Relaxed crystal structures

TiTa2S6 (P63/mcm), relaxed in r2SCAN:
{"group": "P6_3/mcm", "cell": {"a": 5.802, "c": 12.659}, "sites": [["Ti", "2a", 0, 0, 0.25], ["Ta", "4c", "1/3", "2/3", 0.25], ["S", "12k", 0.3339, 0, 0.129]]}

Ta2WS6 (P63/mcm), relaxed in r2SCAN:
{"group": "P6_3/mcm", "cell": {"a": 5.703, "c": 12.678}, "sites": [["W", "2a", 0, 0, 0.25], ["Ta", "4c", "1/3", "2/3", 0.25], ["S", "12k", 0.3274, 0, 0.1282]]}

Ta2MoS6 (P63/mcm), relaxed in r2SCAN:
{"group": "P6_3/mcm", "cell": {"a": 5.709, "c": 12.68}, "sites": [["Mo", "2a", 0, 0, 0.25], ["Ta", "4c", "1/3", "2/3", 0.25], ["S", "12k", 0.3291, 0, 0.1282]]}

TaMoS4 (Pmma), relaxed in r2SCAN:
{"group": "Pmma", "cell": {"a": 12.657, "b": 3.277, "c": 5.68}, "sites": [["Ta", "2e", 0.25, 0, -0.0058], ["Mo", "2f", 0.25, 0.5, 0.5036], ["S", "4i", 0.1299, 0, 0.3361], ["S", "4j", 0.1268, 0.5, 0.8304]]}

TaMoS4 (Pbcm), relaxed in r2SCAN:
{"group": "Pbcm", "cell": {"a": 6.549, "b": 5.666, "c": 12.676}, "sites": [["Ta", "4d", 0.1318, 0.253, 0.25], ["Mo", "4d", 0.618, 0.2465, 0.25], ["S", "8e", 0.1282, 0.5883, 0.1288], ["S", "8e", 0.6224, 0.5762, 0.1281]]}

TaMoSe2S2 (P2/c), relaxed in r2SCAN:
{"group": "P2/c", "cell": {"a": 13.122, "b": 6.681, "c": 5.777, "beta": 89.89}, "sites": [["Ta", "4g", 0.2319, 0.1335, 0.2535], ["Mo", "4g", 0.234, 0.6157, 0.2488], ["S", "4g", 0.1197, 0.1274, 0.5919], ["S", "4g", 0.1187, 0.622, 0.5777], ["Se", "4g", 0.3616, 0.1274, 0.5891], ["Se", "4g", 0.3633, 0.623, 0.5784]]}

Ta4Mo3S14 (R3), relaxed in r2SCAN:
{"group": "R3", "cell": {"a": 8.688, "c": 19.003}, "sites": [["Ta", "3a", 0, 0, 0], ["Ta", "9b", 0.86, 0.5755, 0], ["Mo", "9b", 0.1482, 0.4342, 0], ["S", "3a", 0, 0, 0.7477], ["S", "3a", 0, 0, 0.5854], ["S", "9b", 0.8047, 0.7618, 0.0813], ["S", "9b", 0.8047, 0.7617, 0.9186], ["S", "9b", 0.5209, 0.9015, 0.0809], ["S", "9b", 0.521, 0.9015, 0.9189]]}

Ta2WS6 (P63/mcm), relaxed in PBEsol:
{"group": "P6_3/mcm", "cell": {"a": 5.631, "c": 12.138}, "sites": [["W", "2a", 0, 0, 0.25], ["Ta", "4c", "1/3", "2/3", 0.25], ["S", "12k", 0.3275, 0, 0.122]]}

Ta2WS6 (Cm), relaxed in r2SCAN:
{"group": "Cm", "cell": {"a": 17.102, "b": 9.874, "c": 6.638, "beta": 106.61}, "sites": [["W", "2a", 0.0035, 0, 0], ["W", "4b", 0.1669, 0.1634, 0.0002], ["Ta", "4b", 0.0039, 0.3258, 0.0003], ["Ta", "2a", 0.6663, 0, 0.0003], ["Ta", "2a", 0.3297, 0, 0.0007], ["Ta", "4b", 0.3355, 0.3307, 0.0002], ["S", "2a", 0.9188, 0, 0.2412], ["S", "2a", 0.8652, 0, 0.7587], ["S", "4b", 0.9181, 0.3358, 0.2437], ["S", "4b", 0.864, 0.336, 0.7568], ["S", "2a", 0.5823, 0, 0.2437], ["S", "2a", 0.5282, 0, 0.7568], ["S", "4b", 0.0855, 0.1621, 0.2449], ["S", "4b", 0.0312, 0.1622, 0.7553], ["S", "2a", 0.2477, 0, 0.2452], ["S", "2a", 0.1934, 0, 0.7555], ["S", "4b", 0.2494, 0.3307, 0.2413], ["S", "4b", 0.1959, 0.3306, 0.7589]]}

Ta2WS6 (C2/m), relaxed in r2SCAN:
{"group": "C2/m", "cell": {"a": 17.278, "b": 3.382, "c": 8.619, "beta": 134.26}, "sites": [["W", "2a", 0, 0, 0], ["Ta", "4i", 0.648, 0, -0.0043], ["S", "4i", 0.9801, 0, 0.2616], ["S", "4i", 0.2945, 0, 0.2153], ["S", "4i", 0.6373, 0, 0.2551]]}
